Relaxed structures from a DFT study of these cases:
- Pd (Fm-3m)
- pseudomorphic Pd on Au(111)

They can include metastable forms and reference structures, such as a clean host or a free molecule. Learned potentials proposed many of the starting structures, and made any amorphous part.

Whole layers (Au8Pd), relaxed in r2SCAN+rVV10 with the first 2 atoms held:
9
Lattice="2.8996 0 0 1.4498 2.5112 0 0 0 38.6" pbc="T T F"
Au 1.45 0.837 2
Au 2.9 1.674 4.367
Au 0 0 6.727
Au 1.45 0.838 9.1
Au 2.9 1.675 11.473
Au 0 0 13.848
Au 1.45 0.837 16.212
Au 2.9 1.674 18.571
Pd 0 0 20.797

Whole layers (Au8Pd), relaxed in r2SCAN+rVV10 with the first 2 atoms held:
9
Lattice="2.8996 0 0 1.4498 2.5112 0 0 0 38.6" pbc="T T F"
Au 1.45 0.837 2
Au 2.9 1.674 4.367
Au 0 0 6.727
Au 1.45 0.838 9.099
Au 2.901 1.674 11.471
Au 0.001 0 13.845
Au 1.452 0.837 16.21
Au 2.902 1.673 18.582
Pd 1.452 0.836 20.823

Whole layers (Au8Pd), relaxed in PBEsol with the first 2 atoms held:
9
Lattice="2.8872 0 0 1.4436 2.5004 0 0 0 38.4352" pbc="T T F"
Au 1.444 0.834 1.992
Au 2.887 1.667 4.349
Au 0 0 6.697
Au 1.444 0.834 9.059
Au 2.887 1.667 11.421
Au 0 0 13.785
Au 1.444 0.834 16.137
Au 2.887 1.667 18.483
Pd 0 0 20.698

Whole layers (Au8Pd), relaxed in rev-vdW-DF2 with the first 2 atoms held:
9
Lattice="2.9225 0 0 1.4612 2.5309 0 0 0 38.9042" pbc="T T F"
Au 1.461 0.844 2.016
Au 2.922 1.687 4.402
Au 0 0 6.78
Au 1.461 0.844 9.171
Au 2.922 1.688 11.562
Au 0 0 13.955
Au 1.461 0.844 16.337
Au 2.922 1.687 18.713
Pd 0 0 20.952

Whole layers (Au8Pd), relaxed in RPBE with the first 2 atoms held:
9
Lattice="2.9686 0 0 1.4843 2.5709 0 0 0 39.5179" pbc="T T F"
Au 1.484 0.857 2.048
Au 2.969 1.714 4.471
Au 0 0 6.887
Au 1.484 0.857 9.316
Au 2.969 1.714 11.746
Au 0 0 14.18
Au 1.484 0.857 16.602
Au 2.969 1.714 19.017
Pd 0 0 21.288

Whole layers (Au8Pd2, net moment 0.6 μB), relaxed in r2SCAN+rVV10 with the first 2 atoms held:
10
Lattice="2.8996 0 0 1.4498 2.5112 0 0 0 38.6" pbc="T T F"
Au 1.45 0.837 2
Au 2.9 1.674 4.367
Au 2.897 0.002 6.729
Au 1.444 0.84 9.105
Au 2.892 1.679 11.479
Au 2.89 0.007 13.857
Au 1.438 0.845 16.227
Au 2.887 1.683 18.588
Pd 2.887 0.009 20.819
Pd 1.437 0.846 22.965

Whole layers (Au8Pd2, net moment 0.6 μB), relaxed in r2SCAN+rVV10 with the first 2 atoms held:
10
Lattice="2.8996 0 0 1.4498 2.5112 0 0 0 38.6" pbc="T T F"
Au 1.45 0.837 2
Au 2.9 1.674 4.367
Au 0 0 6.729
Au 1.451 0.836 9.104
Au 2.901 1.673 11.479
Au 1.451 2.51 13.856
Au 1.452 0.836 16.225
Au 2.902 1.673 18.585
Pd 1.452 2.51 20.822
Pd 2.902 1.673 22.975

Whole layers (Au8Pd2, net moment 0.3 μB), relaxed in PBEsol with the first 2 atoms held:
10
Lattice="2.8872 0 0 1.4436 2.5004 0 0 0 38.4352" pbc="T T F"
Au 1.444 0.834 1.992
Au 2.887 1.667 4.349
Au 0 0 6.699
Au 1.444 0.833 9.062
Au 2.889 1.666 11.425
Au 1.445 2.5 13.789
Au 1.445 0.833 16.148
Au 2.888 1.667 18.495
Pd 0.001 0 20.717
Pd 1.444 0.834 22.854

Whole layers (Au8Pd2, net moment 0.3 μB), relaxed in rev-vdW-DF2 with the first 2 atoms held:
10
Lattice="2.9225 0 0 1.4612 2.5309 0 0 0 38.9042" pbc="T T F"
Au 1.461 0.844 2.016
Au 2.922 1.687 4.402
Au 2.921 0.001 6.782
Au 1.458 0.846 9.174
Au 2.917 1.691 11.567
Au 2.916 0.005 13.962
Au 1.453 0.849 16.351
Au 2.914 1.693 18.728
Pd 2.914 0.006 20.971
Pd 1.452 0.85 23.13

Whole layers (Au8Pd2, net moment 0.5 μB), relaxed in RPBE with the first 2 atoms held:
10
Lattice="2.9686 0 0 1.4843 2.5709 0 0 0 39.5179" pbc="T T F"
Au 1.484 0.857 2.048
Au 2.969 1.714 4.471
Au 1.487 2.569 6.889
Au 1.488 0.854 9.32
Au 2.974 1.71 11.752
Au 1.492 2.566 14.188
Au 1.493 0.851 16.616
Au 2.979 1.706 19.032
Pd 1.496 2.562 21.309
Pd 1.497 0.848 23.504

Whole layers (Au8Pd3, net moment 1.1 μB), relaxed in r2SCAN+rVV10 with the first 2 atoms held:
11
Lattice="2.8996 0 0 1.4498 2.5112 0 0 0 38.6" pbc="T T F"
Au 1.45 0.837 2
Au 2.9 1.674 4.367
Au 1.452 2.508 6.729
Au 1.455 0.831 9.105
Au 2.908 1.665 11.476
Au 1.461 2.499 13.854
Au 1.463 0.823 16.223
Au 2.915 1.658 18.588
Pd 1.466 2.494 20.83
Pd 1.466 0.819 22.953
Pd 2.916 1.656 25.086

Whole layers (Au8Pd3, net moment 1 μB), relaxed in r2SCAN+rVV10 with the first 2 atoms held:
11
Lattice="2.8996 0 0 1.4498 2.5112 0 0 0 38.6" pbc="T T F"
Au 1.45 0.837 2
Au 2.9 1.674 4.367
Au 1.451 2.51 6.729
Au 1.453 0.834 9.104
Au 2.904 1.67 11.476
Au 1.456 2.506 13.853
Au 1.457 0.831 16.221
Au 2.908 1.668 18.583
Pd 1.458 2.505 20.817
Pd 1.458 0.83 22.959
Pd 1.458 2.504 25.098

Whole layers (Au8Pd3, net moment 0.8 μB), relaxed in PBEsol with the first 2 atoms held:
11
Lattice="2.8872 0 0 1.4436 2.5004 0 0 0 38.4352" pbc="T T F"
Au 1.444 0.834 1.992
Au 2.887 1.667 4.349
Au 1.446 2.498 6.697
Au 1.448 0.828 9.059
Au 2.894 1.659 11.418
Au 1.453 2.49 13.782
Au 1.455 0.821 16.138
Au 2.9 1.653 18.488
Pd 1.457 2.486 20.72
Pd 1.458 0.818 22.841
Pd 2.902 1.652 24.969

Whole layers (Au8Pd3, net moment 0.8 μB), relaxed in rev-vdW-DF2 with the first 2 atoms held:
11
Lattice="2.9225 0 0 1.4612 2.5309 0 0 0 38.9042" pbc="T T F"
Au 1.461 0.844 2.016
Au 2.922 1.687 4.402
Au 1.463 2.529 6.781
Au 1.465 0.839 9.173
Au 2.929 1.68 11.563
Au 1.469 2.522 13.958
Au 1.471 0.833 16.344
Au 2.933 1.676 18.726
Pd 1.473 2.519 20.98
Pd 1.473 0.831 23.118
Pd 2.934 1.675 25.267

Whole layers (Au8Pd3, net moment 1 μB), relaxed in RPBE with the first 2 atoms held:
11
Lattice="2.9686 0 0 1.4843 2.5709 0 0 0 39.5179" pbc="T T F"
Au 1.484 0.857 2.048
Au 2.969 1.714 4.471
Au 1.488 2.567 6.887
Au 1.491 0.85 9.319
Au 2.978 1.704 11.747
Au 1.497 2.557 14.183
Au 1.499 0.841 16.609
Au 2.986 1.696 19.031
Pd 1.502 2.551 21.321
Pd 1.503 0.837 23.498
Pd 2.987 1.694 25.684

Whole layers (Au8Pd), relaxed in r2SCAN+rVV10 with the first 2 atoms held:
9
Lattice="2.8996 0 0 1.4498 2.5112 0 0 0 38.6" pbc="T T F"
Au 1.45 0.837 2
Au 2.9 1.674 4.367
Au 1.45 2.504 6.728
Au 1.45 0.823 9.099
Au 2.9 1.653 11.473
Au 1.45 2.486 13.84
Au 1.45 0.809 16.194
Pd 2.9 1.645 18.429
Au 1.45 2.482 20.687

Whole layers (Au8Pd), relaxed in r2SCAN+rVV10 with the first 2 atoms held:
9
Lattice="2.8996 0 0 1.4498 2.5112 0 0 0 38.6" pbc="T T F"
Au 1.45 0.837 2
Au 2.9 1.674 4.367
Au 2.9 0.002 6.729
Au 1.45 0.842 9.103
Au 2.9 1.681 11.479
Au 2.899 0.009 13.848
Au 1.449 0.847 16.204
Pd 2.899 1.684 18.449
Au 1.449 0.848 20.724

Whole layers (Au8Pd), relaxed in PBEsol with the first 2 atoms held:
9
Lattice="2.8872 0 0 1.4436 2.5004 0 0 0 38.4352" pbc="T T F"
Au 1.444 0.834 1.992
Au 2.887 1.667 4.349
Au 1.444 2.496 6.697
Au 1.444 0.823 9.058
Au 2.887 1.652 11.421
Au 1.444 2.482 13.778
Au 1.444 0.813 16.12
Pd 2.887 1.646 18.348
Au 1.444 2.479 20.593

Whole layers (Au8Pd), relaxed in rev-vdW-DF2 with the first 2 atoms held:
9
Lattice="2.9225 0 0 1.4612 2.5309 0 0 0 38.9042" pbc="T T F"
Au 1.461 0.844 2.016
Au 2.922 1.687 4.402
Au 1.461 2.526 6.78
Au 1.461 0.833 9.169
Au 2.922 1.671 11.562
Au 1.461 2.512 13.949
Au 1.461 0.823 16.32
Pd 2.922 1.666 18.569
Au 1.461 2.509 20.84

Whole layers (Au8Pd), relaxed in RPBE with the first 2 atoms held:
9
Lattice="2.9686 0 0 1.4843 2.5709 0 0 0 39.5179" pbc="T T F"
Au 1.484 0.857 2.048
Au 2.969 1.714 4.471
Au 1.484 2.566 6.888
Au 1.484 0.846 9.318
Au 2.969 1.698 11.752
Au 1.484 2.551 14.179
Au 1.484 0.835 16.588
Pd 2.969 1.692 18.874
Au 1.484 2.549 21.182
